Relaxed surfaces of SrGeO3 (P-1)

Miller indices refer to the conventional cell with roughly a = 8.7 Å, b = 9.9 Å, c = 11.1 Å, alpha = 74.0°, beta = 90.0°, gamma = 77.9°. A slab's termination, or an adsorbate's site, needn't be the most stable one. Unless it was free, the lattice is the bulk crystal's, which may come from another functional.

A (010) slab (12 Ge, 36 O and 12 Sr atoms), relaxed in r2SCAN:
60
Lattice="8.6645 0 0 -0.0105 11.1781 0 0 0 22.9237" pbc="T T F"
O 6.823 1.236 7.839
O 1.042 1.417 7.78
O 3.925 1.598 7.838
O 8.254 6.824 7.84
O 5.371 7 7.779
O 2.489 7.187 7.839
Sr 5.477 3.336 8.297
Sr 1.143 5.087 8.298
Sr 0.933 8.923 8.297
Sr 5.261 10.676 8.298
Ge 2.541 1.029 8.662
Ge 8.208 1.806 8.662
Ge 3.872 6.616 8.663
Ge 6.868 7.393 8.662
O 8.036 3.52 8.949
O 7.037 9.108 8.947
O 3.7 4.901 8.951
O 2.703 10.493 8.951
O 8.381 0.96 10.24
O 2.369 1.876 10.24
O 6.698 6.549 10.241
O 4.045 7.465 10.239
O 5.582 2.893 10.687
O 1.245 5.531 10.688
O 0.83 8.483 10.687
O 5.159 11.12 10.687
Ge 1.043 1.418 11.376
Ge 5.37 7.007 11.377
Ge 5.375 1.418 11.547
Sr 3.206 4.095 11.462
Sr 7.539 4.33 11.462
Ge 1.038 7.007 11.547
Sr 3.201 9.685 11.463
Sr 7.534 9.918 11.461
O 0.836 2.894 12.236
O 5.164 5.531 12.236
O 5.576 8.483 12.237
O 1.241 11.12 12.237
O 6.701 0.96 12.685
O 4.048 1.876 12.683
O 8.376 6.549 12.684
O 2.365 7.465 12.683
O 7.045 3.523 13.973
O 2.71 4.905 13.975
O 8.032 9.11 13.973
O 3.698 10.495 13.977
Ge 3.878 1.032 14.262
Ge 6.873 1.809 14.261
Ge 2.537 6.619 14.262
Ge 8.205 7.396 14.262
Sr 0.938 3.338 14.626
Sr 5.268 5.089 14.626
Sr 5.474 8.927 14.626
Sr 1.138 10.68 14.627
O 8.257 1.238 15.085
O 5.375 1.425 15.145
O 2.492 1.601 15.084
O 6.82 6.827 15.086
O 1.039 7.007 15.144
O 3.922 7.189 15.085

A (010) slab with H added as an adsorbate (12 Ge, 1 H, 36 O and 12 Sr atoms), relaxed in r2SCAN with the first 34 atoms held:
61
Lattice="8.6645 0 0 -0.0105 11.1781 0 0 0 22.9237" pbc="T T F"
O 1.042 1.417 6.53
O 5.371 7 6.529
O 6.823 1.236 6.589
O 3.925 1.598 6.588
O 8.254 6.824 6.59
O 2.489 7.187 6.589
Sr 5.477 3.336 7.047
Sr 1.143 5.087 7.048
Sr 0.933 8.923 7.047
Sr 5.261 10.676 7.048
Ge 2.541 1.029 7.412
Ge 8.208 1.806 7.412
Ge 3.872 6.616 7.413
Ge 6.868 7.393 7.412
O 8.036 3.52 7.699
O 3.7 4.901 7.701
O 7.037 9.108 7.697
O 2.703 10.493 7.701
O 8.381 0.96 8.99
O 2.369 1.876 8.99
O 6.698 6.549 8.991
O 4.045 7.465 8.989
O 5.582 2.893 9.437
O 1.245 5.531 9.438
O 0.83 8.483 9.437
O 5.159 11.12 9.437
Ge 1.043 1.418 10.126
Ge 5.37 7.007 10.127
Sr 3.206 4.095 10.212
Sr 7.539 4.33 10.212
Sr 3.201 9.685 10.213
Sr 7.534 9.918 10.211
Ge 5.375 1.418 10.297
Ge 1.038 7.007 10.297
O 0.839 2.894 10.99
O 5.176 5.532 11.003
O 5.583 8.481 11
O 1.232 11.12 10.999
O 4.044 1.894 11.428
O 2.37 7.478 11.44
O 6.682 0.941 11.454
O 8.375 6.566 11.482
O 7.07 3.535 12.686
O 2.719 4.905 12.722
O 3.714 10.529 12.748
O 7.964 9.124 12.802
Ge 3.874 1.074 13.018
Ge 6.877 1.826 13.008
Ge 2.624 6.631 13.012
Ge 8.351 7.449 13.032
Sr 0.931 3.357 13.386
Sr 5.195 4.919 13.352
Sr 5.456 8.997 13.36
Sr 1.139 10.717 13.408
O 8.248 1.255 13.849
O 2.48 1.622 13.837
O 4.082 7.121 13.776
O 5.354 1.547 13.895
O 6.977 6.721 14.013
O 1.163 7.116 13.957
H 7.283 6.638 14.937

A (010) slab with H added as an adsorbate (12 Ge, 1 H, 36 O and 12 Sr atoms), relaxed in r2SCAN with the first 34 atoms held:
61
Lattice="8.6645 0 0 -0.0105 11.1781 0 0 0 22.9237" pbc="T T F"
O 1.042 1.417 6.53
O 5.371 7 6.529
O 6.823 1.236 6.589
O 3.925 1.598 6.588
O 8.254 6.824 6.59
O 2.489 7.187 6.589
Sr 5.477 3.336 7.047
Sr 1.143 5.087 7.048
Sr 0.933 8.923 7.047
Sr 5.261 10.676 7.048
Ge 2.541 1.029 7.412
Ge 8.208 1.806 7.412
Ge 3.872 6.616 7.413
Ge 6.868 7.393 7.412
O 8.036 3.52 7.699
O 3.7 4.901 7.701
O 7.037 9.108 7.697
O 2.703 10.493 7.701
O 8.381 0.96 8.99
O 2.369 1.876 8.99
O 6.698 6.549 8.991
O 4.045 7.465 8.989
O 5.582 2.893 9.437
O 1.245 5.531 9.438
O 0.83 8.483 9.437
O 5.159 11.12 9.437
Ge 1.043 1.418 10.126
Ge 5.37 7.007 10.127
Sr 3.206 4.095 10.212
Sr 7.539 4.33 10.212
Sr 3.201 9.685 10.213
Sr 7.534 9.918 10.211
Ge 5.375 1.418 10.297
Ge 1.038 7.007 10.297
O 0.833 2.888 10.996
O 5.164 5.546 11.009
O 5.58 8.483 11.032
O 1.216 11.12 11.035
O 4.022 1.875 11.399
O 8.298 6.529 11.376
O 6.683 0.977 11.48
O 2.242 7.513 11.579
H 0.719 8.782 12.185
O 2.842 4.808 12.607
O 7.129 3.633 12.653
O 8.58 8.879 12.743
O 3.731 10.628 12.876
Ge 6.897 1.932 12.992
Ge 2.511 6.461 13.046
Ge 3.911 1.186 13.051
Ge 8.199 7.087 13.066
Sr 0.936 3.486 13.389
Sr 5.24 4.979 13.396
Sr 5.233 8.833 13.446
Sr 1.219 10.943 13.547
O 6.706 6.909 13.844
O 8.236 1.36 13.885
O 2.521 1.772 13.866
O 5.356 1.813 13.881
O 0.91 6.323 13.887
O 3.806 7.063 13.984

A (010) slab (12 Ge, 36 O and 12 Sr atoms), relaxed in HSE06+D4 with the first 34 atoms held:
60
Lattice="8.6645 0 0 -0.0105 11.1781 0 0 0 22.9237" pbc="T T F"
O 1.042 1.417 6.53
O 5.371 7 6.529
O 6.823 1.236 6.589
O 3.925 1.598 6.588
O 8.254 6.824 6.59
O 2.489 7.187 6.589
Sr 5.477 3.336 7.047
Sr 1.143 5.087 7.048
Sr 0.933 8.923 7.047
Sr 5.261 10.676 7.048
Ge 2.541 1.029 7.412
Ge 8.208 1.806 7.412
Ge 3.872 6.616 7.413
Ge 6.868 7.393 7.412
O 8.036 3.52 7.699
O 3.7 4.901 7.701
O 7.037 9.108 7.697
O 2.703 10.493 7.701
O 8.381 0.96 8.99
O 2.369 1.876 8.99
O 6.698 6.549 8.991
O 4.045 7.465 8.989
O 5.582 2.893 9.437
O 1.245 5.531 9.438
O 0.83 8.483 9.437
O 5.159 11.12 9.437
Ge 1.043 1.418 10.126
Ge 5.37 7.007 10.127
Sr 3.206 4.095 10.212
Sr 7.539 4.33 10.212
Sr 3.201 9.685 10.213
Sr 7.534 9.918 10.211
Ge 5.375 1.418 10.297
Ge 1.038 7.007 10.297
O 0.826 2.89 10.977
O 5.154 5.535 10.978
O 5.585 8.478 10.983
O 1.249 11.125 10.983
O 6.693 0.968 11.433
O 4.045 1.868 11.417
O 8.373 6.556 11.418
O 2.357 7.457 11.432
O 7.051 3.538 12.695
O 2.716 4.888 12.695
O 8.057 9.097 12.736
O 3.723 10.507 12.737
Ge 3.88 1.044 13
Ge 6.868 1.833 12.994
Ge 2.532 6.594 12.994
Ge 8.206 7.382 13
Sr 0.942 3.341 13.35
Sr 5.272 5.083 13.349
Sr 5.464 8.891 13.367
Sr 1.128 10.714 13.368
O 8.248 1.259 13.816
O 2.485 1.608 13.805
O 6.813 6.819 13.806
O 3.912 7.166 13.815
O 5.362 1.49 13.87
O 1.026 6.938 13.87

A (010) slab with H added as an adsorbate (12 Ge, 1 H, 36 O and 12 Sr atoms), relaxed in HSE06+D4 with the first 34 atoms held:
61
Lattice="8.6645 0 0 -0.0105 11.1781 0 0 0 22.9237" pbc="T T F"
O 1.042 1.417 6.53
O 5.371 7 6.529
O 6.823 1.236 6.589
O 3.925 1.598 6.588
O 8.254 6.824 6.59
O 2.489 7.187 6.589
Sr 5.477 3.336 7.047
Sr 1.143 5.087 7.048
Sr 0.933 8.923 7.047
Sr 5.261 10.676 7.048
Ge 2.541 1.029 7.412
Ge 8.208 1.806 7.412
Ge 3.872 6.616 7.413
Ge 6.868 7.393 7.412
O 8.036 3.52 7.699
O 3.7 4.901 7.701
O 7.037 9.108 7.697
O 2.703 10.493 7.701
O 8.381 0.96 8.99
O 2.369 1.876 8.99
O 6.698 6.549 8.991
O 4.045 7.465 8.989
O 5.582 2.893 9.437
O 1.245 5.531 9.438
O 0.83 8.483 9.437
O 5.159 11.12 9.437
Ge 1.043 1.418 10.126
Ge 5.37 7.007 10.127
Sr 3.206 4.095 10.212
Sr 7.539 4.33 10.212
Sr 3.201 9.685 10.213
Sr 7.534 9.918 10.211
Ge 5.375 1.418 10.297
Ge 1.038 7.007 10.297
O 0.83 2.891 10.983
O 5.168 5.536 10.997
O 5.598 8.476 10.992
O 1.242 11.124 10.991
O 6.687 0.946 11.434
O 4.052 1.888 11.424
O 2.378 7.467 11.416
O 8.389 6.578 11.483
O 7.041 3.521 12.684
O 2.709 4.919 12.729
O 3.705 10.513 12.711
O 7.966 9.133 12.774
Ge 3.878 1.049 12.997
Ge 6.876 1.812 12.992
Ge 2.63 6.643 12.991
Ge 8.365 7.471 13.017
Sr 5.205 4.952 13.347
Sr 5.456 9.015 13.338
Sr 0.941 3.331 13.372
Sr 1.136 10.719 13.389
O 4.095 7.139 13.727
O 8.259 1.253 13.811
O 2.489 1.605 13.809
O 5.37 1.457 13.87
O 1.188 7.186 13.919
O 7.015 6.734 13.994
H 7.312 6.647 14.916

A (101) slab (24 Ge, 72 O and 24 Sr atoms), relaxed in r2SCAN:
120
Lattice="9.9558 0 0 1.2731 14.0791 0 0 0 28.3862" pbc="T T F"
O 10.327 13.484 8.159
O 8.143 8.527 8.375
O 5.492 9.902 8.453
O 5.218 3.422 8.617
O 10.059 6.402 8.582
O 5.244 0.623 8.706
O 7.864 2.14 8.658
Sr 5.713 5.673 8.683
Sr 6.011 12.412 8.78
O 3.888 13.431 9.029
Ge 6.135 2.04 9.092
Ge 8.984 0.77 9.161
Ge 9.662 7.93 9.182
Sr 2.927 1.876 9.256
O 3.617 6.606 9.293
Sr 3.359 8.957 9.332
O 0.895 9.203 9.322
Ge 6.914 9.401 9.302
Sr 9.602 4.216 9.462
Sr 10.038 11.579 9.603
O 0.365 1.721 9.734
O 2.112 4.088 9.75
O 7.637 10.853 9.989
O 7.417 5.499 10.291
Ge 2.849 5.497 10.375
O 6.313 8.163 10.484
O 8.129 0.005 10.61
Ge 3.561 13.272 10.697
O 6.193 2.089 10.909
O 9.053 7.829 10.938
O 1.956 12.607 10.998
Ge 7.508 6.995 11.188
O 4.703 11.963 11.251
O 4.203 5.135 11.541
O 1.679 6.3 11.484
O 2.57 0.666 11.57
O 3.357 9.37 11.685
Ge 7.086 0.807 11.784
O 9.537 4.206 11.93
O 10.116 11.059 12.17
Ge 4.102 10.747 12.441
Sr 7.064 4.046 12.505
Sr 7.623 11.171 12.5
Sr 0.453 1.781 12.587
Ge 0.787 5.209 12.637
Sr 0.925 8.619 12.554
O 7.406 13.683 12.599
Ge 1.36 12.198 12.656
O 7.036 6.699 12.818
O 7.936 1.735 12.986
O 2.048 3.98 13.07
Ge 3.769 4.439 13.139
Sr 4.773 7.763 13.361
O 5.461 10.275 13.396
O 2.878 11.591 13.417
Sr 4.063 0.702 13.521
O 4.793 3.088 13.471
O 10.96 13.543 13.649
O 10.337 6.321 13.882
O 8.888 9.138 14.037
O 4.032 5.647 14.349
O 2.583 8.464 14.505
O 1.96 1.242 14.737
Sr 7.584 0.004 14.865
O 8.127 11.697 14.915
O 10.043 3.194 14.97
O 7.459 4.51 14.99
Sr 8.148 7.022 15.025
Ge 9.151 10.346 15.247
O 10.873 10.805 15.316
O 4.985 13.05 15.4
O 5.885 8.086 15.569
Ge 1.605 2.587 15.73
Ge 2.177 9.576 15.749
O 5.514 1.102 15.787
Sr 2.04 6.166 15.832
Sr 2.512 13.004 15.799
Sr 5.297 3.614 15.887
Ge 8.819 4.038 15.945
Sr 5.857 10.74 15.881
O 2.805 3.726 16.216
O 3.384 10.579 16.456
Ge 5.835 13.978 16.602
O 9.564 5.415 16.701
O 9.078 0.04 16.816
O 8.718 9.65 16.845
O 1.286 8.485 16.902
O 8.218 2.822 17.135
Ge 5.412 7.79 17.198
O 1.009 2.179 17.388
O 3.867 6.956 17.448
O 6.727 12.697 17.477
Ge 9.36 1.513 17.689
O 3.519 0.701 17.776
O 6.608 6.623 17.903
Ge 10.072 9.288 18.011
O 5.504 9.286 18.096
O 5.284 3.932 18.397
O 10.809 10.697 18.636
O 2.6 13.065 18.652
Sr 2.883 3.206 18.784
Sr 3.319 10.569 18.925
Ge 6.006 5.384 19.084
O 2.07 5.582 19.064
Sr 9.561 5.828 19.054
O 9.304 8.179 19.093
Sr 9.994 12.909 19.13
Ge 3.259 6.855 19.204
Ge 3.937 14.015 19.226
Ge 6.786 12.745 19.295
O 9.033 1.354 19.357
Sr 6.91 2.373 19.607
O 6.404 0.083 19.681
Sr 7.208 9.112 19.704
O 5.057 12.645 19.728
O 2.861 8.383 19.804
O 7.703 11.363 19.769
O 7.429 4.883 19.933
O 4.778 6.259 20.011
O 2.594 1.301 20.227

A (111) slab (24 Ge, 72 O and 24 Sr atoms), relaxed in r2SCAN:
120
Lattice="11.7451 0 0 -4.2817 12.0058 0 0 0 28.1409" pbc="T T F"
O 0.859 5.049 8.08
O 4.189 3.548 8.328
O 7.124 11.723 8.295
O -1.656 11.206 8.353
O 6.399 5.38 8.541
O 3.587 6.364 8.714
O 4.301 11.139 8.678
Sr 7.406 7.465 8.771
Sr 3.772 1.388 8.908
Ge 4.749 5.013 8.961
O -2.006 7.25 8.994
Sr 7.584 3.165 9.13
Ge 1.82 5.975 9.117
Ge 9.877 0.097 9.181
O 6.206 1.313 9.169
Ge -3.103 11.604 9.197
Sr -0.494 9.222 9.333
O 9.681 1.825 9.357
Sr 3.51 8.975 9.378
Sr 0.067 3.215 9.463
O 1.541 10.411 9.526
O 1.376 7.525 9.762
O 1.463 1.156 9.976
O 5.981 8.701 10.21
Ge 1.927 11.939 10.175
O -3.31 10.192 10.327
O 1.964 4.791 10.528
Ge -1.78 6.725 10.617
O 4.828 4.943 10.791
O -0.944 5.181 10.816
O 6.104 11.59 10.903
Ge 6.812 9.97 11.084
O 4.716 0.388 11.211
O 8.266 6.38 11.172
O 7.784 3.468 11.509
O 3.156 11.889 11.453
O -1.04 7.973 11.563
Ge 3.291 4.705 11.681
O 3.498 8.962 11.863
O -0.398 2.861 12.016
Ge 8.021 4.991 12.308
Sr 9.306 1.386 12.402
Sr 5.346 7.352 12.424
Sr 1.499 1.338 12.457
O 3.257 3.181 12.517
Ge -0.651 4.501 12.479
Sr 1.318 7.56 12.522
Ge 3.112 10.471 12.585
O 7.019 9.466 12.725
O 3.285 5.989 12.853
O 1.334 10.269 12.889
Ge 0.271 11.706 12.852
Sr 5.735 2.974 13.228
O -1.392 11.317 13.164
O 9.527 4.916 13.265
O 6.694 5.404 13.326
Sr -2.307 9.007 13.388
O 0.479 5.304 13.481
O 4.052 11.128 13.859
O 11.151 0.61 14.035
O 5.068 0.783 14.106
O 7.886 2.271 14.282
O -0.286 8.095 14.66
Sr 2.499 4.392 14.753
O 5.243 7.995 14.815
O 2.41 8.483 14.875
Sr 6.202 10.425 14.913
O 1.585 2.082 14.977
Ge -0.079 1.693 15.288
O 10.603 3.13 15.252
O 8.652 7.41 15.287
O 4.918 3.933 15.416
Ge 8.825 2.928 15.555
Sr -1.125 5.839 15.619
O -3.065 10.218 15.623
Sr 6.913 0.007 15.738
Sr 2.975 0.055 15.684
Sr 6.591 6.047 15.717
Ge 0.843 8.899 15.662
Ge 3.916 8.408 15.833
O 0.59 10.538 16.125
O 8.44 4.437 16.278
Ge -3.099 8.694 16.46
O 1.233 5.426 16.578
O 4.154 9.931 16.632
O 8.782 1.51 16.688
O -0.242 1.006 16.93
O 3.671 7.019 16.969
Ge 5.125 3.429 17.056
O 5.834 1.809 17.238
O 1.136 8.218 17.325
O 7.109 8.456 17.35
Ge 1.972 6.674 17.524
O -1.771 8.608 17.613
O 3.503 3.207 17.814
O 5.957 4.698 17.931
Ge 10.011 1.46 17.966
O 3.011 0.237 18.165
O -1.183 5.874 18.379
O 10.397 2.988 18.615
Sr 0.126 10.184 18.678
Sr 0.687 4.177 18.808
Sr 8.428 4.424 18.763
O 2.256 11.574 18.784
Ge 3.296 1.796 18.944
O 10.014 0.081 18.972
Ge 6.343 1.296 18.96
Ge -1.627 7.424 19.024
Sr 4.353 10.234 19.011
O 2.198 6.149 19.147
Sr 0.703 0.005 19.233
Ge 7.188 8.386 19.18
Sr 4.531 5.934 19.37
O 8.351 7.036 19.427
O 7.636 2.26 19.462
O 5.539 8.019 19.6
O 4.814 1.676 19.846
O 1.848 2.193 19.788
O 7.748 9.851 19.813
O -0.667 8.35 20.06

A (11-1) slab (24 Ge, 72 O and 24 Sr atoms), relaxed in r2SCAN with the first 50 atoms held:
120
Lattice="11.7451 0 0 -2.2345 13.9718 0 0 0 26.3394" pbc="T T F"
O 6.989 5.151 11.206
O 5.907 12.021 11.233
Ge 10.301 7.085 11.304
O 8.941 8.144 11.303
O 9.971 0.923 11.366
Ge 5.509 6.156 11.406
O 2.781 8.151 11.416
Sr 10.074 3.511 11.624
O 3.661 1.407 11.684
Sr 2.257 3.534 11.713
O 0.088 7.913 11.687
Sr 8.78 10.584 11.707
Ge 1.62 6.94 11.763
Sr 1.073 10.353 11.835
Ge 4.258 12.434 11.822
Ge 0.513 13.931 11.78
O 0.965 0.115 12.14
O 10.071 5.797 12.438
O 3.48 11.088 12.583
Sr 5.795 2.145 12.838
Sr 4.73 8.984 12.774
O 0.957 12.693 12.876
O 4.419 13.761 12.916
O 1.836 5.926 13.129
O 5.431 6.51 13.095
O 8.361 2.699 13.245
O 0.211 3.282 13.21
O 7.139 9.419 13.424
Sr 7.997 7.064 13.502
O -1.145 10.487 13.463
Sr 9.062 0.224 13.565
O 8.078 12.092 13.756
O 3.722 3.411 13.901
O 1.082 9.094 14.2
Ge 7.3 10.747 14.518
Sr -1.261 12.827 14.505
Ge 0.428 2.269 14.576
Sr -0.21 5.674 14.626
Ge -0.7 9.249 14.56
Sr 2.778 12.596 14.633
O 1.959 1.296 14.652
Sr 3.718 5.698 14.715
O 10.131 7.802 14.656
O 11.011 1.057 14.924
Ge 8.284 3.052 14.933
O 4.852 1.065 15.036
Ge 3.491 2.123 15.036
O 3.821 8.285 14.973
O 6.803 4.057 15.133
O 5.651 11.159 15.107
O -0.634 12.173 7.675
O 2.908 13.084 7.796
O 0.246 4.971 7.886
Sr 1.085 2.929 8.11
O 3.762 6.166 8.17
Sr 0.029 9.95 8.156
O 1.023 7.812 8.454
O 6.459 12.821 8.547
O 5.998 4.49 8.668
O 3.317 3.276 8.887
Ge 0.368 6.296 8.936
Ge 3.149 11.856 8.935
Ge 4.235 4.771 8.986
O 4.588 10.728 9.014
Sr 3.402 8.338 9.077
Sr 4.495 1.038 9.221
O 1.982 10.61 9.314
Ge -0.909 12.518 9.309
Sr 7.642 7.847 9.352
Ge 6.187 11.435 9.474
O 8.634 3.362 9.61
O 10.423 6.646 9.579
O 7.344 10.155 9.632
O 9.41 13.557 9.57
Sr 8.263 0.8 9.672
Ge 7.013 3.808 9.952
O 0.421 13.521 10.029
O 0.443 2.334 10.33
O -0.957 11.028 10.258
O 6.278 2.28 10.437
O 1.249 5.748 10.446
O 3.433 12.992 10.368
O 5.605 7.637 10.508
O 4.237 5.044 10.824
Ge -0.115 0.768 10.869
O 9.555 4.164 15.516
Ge 2.162 8.44 15.47
O 8.187 1.571 15.831
O 0.798 3.461 15.893
O 7.514 6.928 15.903
O 1.604 6.874 16.01
O 8.125 10.188 15.971
O 0.77 12.153 16.082
O -0.609 9.659 16.31
Ge 6.78 5.401 16.388
O 5.158 5.846 16.73
Sr 5.529 8.408 16.668
O 4.213 13.025 16.708
O 3.369 2.562 16.76
O 2.148 9.623 16.77
Ge 5.371 11.745 16.865
Sr 6.15 1.361 16.988
Ge 0.722 10.663 17.03
O 9.575 12.57 17.026
Sr 9.297 8.17 17.118
Sr 10.39 0.87 17.263
O 6.97 12.453 17.326
Ge 1.679 2.912 17.403
Ge 9.557 4.438 17.353
Ge 8.409 11.324 17.405
O 10.476 5.933 17.452
O 7.795 4.719 17.671
O 5.099 10.359 17.793
O 1.024 1.396 17.885
O 10.031 3.043 18.169
Sr 0.962 6.279 18.229
Sr -0.216 13.23 18.184
O 1.801 4.237 18.454
O 8.65 10.096 18.544
O 0.446 11.007 18.664

A (-111) slab (24 Ge, 72 O and 24 Sr atoms), relaxed in r2SCAN with the first 50 atoms held:
120
Lattice="12.7465 0 0 -5.9719 12.8273 0 0 0 26.3648" pbc="T T F"
O 1.871 0.291 11.178
O -1.193 6.801 11.185
Ge 7.769 6.67 11.317
O 8.273 8.322 11.294
Ge 2.457 1.975 11.391
O 3.643 5.235 11.393
O 11.478 1.74 11.487
O 6.023 6.508 11.644
Sr 6.673 1.69 11.732
Sr 10.04 3.888 11.678
Sr 7.037 10.462 11.725
O 0.714 11.954 11.661
Ge 5.276 4.853 11.753
Ge 0.018 7.977 11.806
Ge 2.274 11.255 11.759
Sr 3.833 8.001 11.856
O 3.632 12.398 12.18
O 8.669 5.759 12.481
O 1.403 7.259 12.558
Sr 1.555 4.839 12.655
Sr -1.452 11.369 12.833
O -0.835 8.97 12.928
O 2.591 9.985 12.867
O 2.264 2.369 13.064
O 5.639 3.905 13.134
O 8.522 2.614 13.23
O -0.849 4.15 13.301
O -3.722 10.375 13.437
Sr -3.105 7.977 13.532
O 5.598 9.36 13.498
Sr -0.14 1.679 13.71
O 6.787 12.086 13.806
O 5.492 0.759 13.883
O 4.557 6.947 14.185
Sr 4.357 11.344 14.509
Ge 8.885 1.665 14.611
Sr 7.488 4.828 14.633
Ge 5.915 8.091 14.605
Sr 1.153 8.883 14.64
Ge -4.575 11.368 14.559
O 8.138 0.01 14.721
Sr 4.121 2.63 14.687
O 7.475 7.391 14.703
O 2.684 4.778 14.878
O 10.518 1.284 14.971
Ge -1.043 4.543 14.973
Ge 0.42 12.676 15.048
O -0.084 11.023 15.07
O -0.456 6.227 15.187
O -3.364 12.545 15.18
O 4.394 10.533 7.7
O 0.85 9.23 7.807
O 7.496 3.913 7.899
Sr 7.95 1.773 8.136
O 3.997 3.023 8.183
Sr 5.082 8.289 8.26
O 5.353 5.932 8.459
O -1.965 7.051 8.473
O 3.085 0.376 8.63
O 5.941 0.852 8.949
Ge 4.356 1.607 9.017
Sr 3.089 5.047 9.035
Ge 6.7 4.975 8.957
Ge 1.347 8.097 8.961
O 0.745 6.37 9.093
Sr 0.2 11.148 9.226
O 3.02 7.71 9.292
Ge 4.314 10.978 9.328
Sr -0.206 2.248 9.376
Ge -1.004 6.079 9.466
Sr -3.024 8.844 9.469
O -4.588 10.88 9.481
O 4.926 12.674 9.601
O -1.233 4.363 9.658
O 7.944 6.101 9.651
Ge -3.391 12.048 9.867
O 2.631 11.126 9.987
O 8.885 1.755 10.351
O 6.194 4.017 10.441
O 0.561 8.916 10.417
O 5.091 9.776 10.352
O -2.003 11.087 10.376
O 1.617 3.172 10.457
O 4.155 1.79 10.852
Ge 10.154 0.734 10.964
Ge 4.007 5.784 15.401
O 10.007 4.728 15.513
O 7.967 2.501 15.924
O -0.202 3.346 15.907
O 7.628 10.43 15.948
O 5.276 4.763 16.014
O -2.554 8.258 15.989
O 3.098 9.57 16.013
O 5.558 8.219 16.378
Ge -1.166 7.298 16.498
O 6.217 0.417 16.714
O 2.648 2.155 16.707
O 3.263 6.672 16.763
Ge 2.419 0.439 16.898
O 0.031 8.465 16.884
Sr -1.534 10.502 16.896
Sr 1.621 4.271 16.988
Ge 3.875 8.368 17.037
Sr 7.989 8.198 17.139
O 5.169 11.636 17.073
O 0.669 0.148 17.271
Sr 11.072 1.471 17.329
Ge 9.805 4.912 17.348
Ge 7.461 1.543 17.408
O 8.22 5.666 17.416
Ge 6.842 11.249 17.404
O -1.67 6.142 17.734
O 8.808 0.586 17.906
O -2.592 12.294 17.892
Sr 3.107 11.056 18.105
O 10.164 3.495 18.182
Sr 6.211 4.746 18.229
O 6.665 2.606 18.466
O 7.339 10.115 18.558
O 3.795 8.813 18.664

A (001) slab (12 Ge, 36 O and 12 Sr atoms), relaxed in r2SCAN:
60
Lattice="8.6645 0 0 2.0915 9.7336 0 0 0 26.453" pbc="T T F"
O 7.22 9.11 7.755
Sr 7.546 0.094 8.036
Sr 7.498 6.642 8.405
O 9.609 7.662 8.896
O 7.876 4.298 9.111
Ge 4.732 0.049 9.305
O 0.418 1.055 9.444
O 5.448 5.974 9.408
O 3.301 1.07 9.566
O 6.068 1.112 9.714
Sr 5.353 3.552 9.759
O 3.919 8.349 9.751
Ge 1.781 0.339 10.19
O 6.632 8.384 10.409
O 2.53 5.947 10.514
Ge 9.939 7.208 10.526
Ge 5.129 7.28 10.481
Ge 8.227 4.497 10.79
O 8.448 6.257 11.076
Sr 7.827 1.282 11.633
O 3.83 3.594 11.621
O 0.992 3.793 11.62
O 6.905 3.768 11.668
O 9.982 8.422 11.739
Ge 2.52 4.716 11.786
O 1.622 0.444 11.92
O 5.101 6.956 12.169
Sr 7.571 7.981 12.979
O 5.973 0.824 13.128
Sr 3.363 1.564 13.098
O 2.712 5.499 13.325
Sr 5.323 4.759 13.355
Sr 3.206 8.076 13.474
O 5.676 9.101 14.284
O 7.063 5.879 14.533
Ge 6.166 1.607 14.667
O 9.459 7.635 14.714
O 7.693 2.531 14.833
O 1.78 2.556 14.785
O 4.856 2.729 14.832
Sr 9.523 5.042 14.82
O 0.238 0.066 15.377
Ge 0.459 1.827 15.663
O 6.155 0.377 15.939
Ge 9.503 8.849 15.927
O 4.145 7.674 16.044
Ge 5.648 8.777 15.972
Ge 6.904 5.985 16.263
Sr 3.333 2.772 16.694
O 2.618 5.212 16.739
O 6.858 7.708 16.702
O 5.384 5.254 16.887
O 3.237 0.349 17.045
O 8.267 5.269 17.009
Ge 3.953 6.275 17.148
O 0.809 2.025 17.342
O 9.833 8.395 17.557
Sr 3.279 9.415 18.048
Sr 9.804 6.229 18.417
O 3.557 6.947 18.698
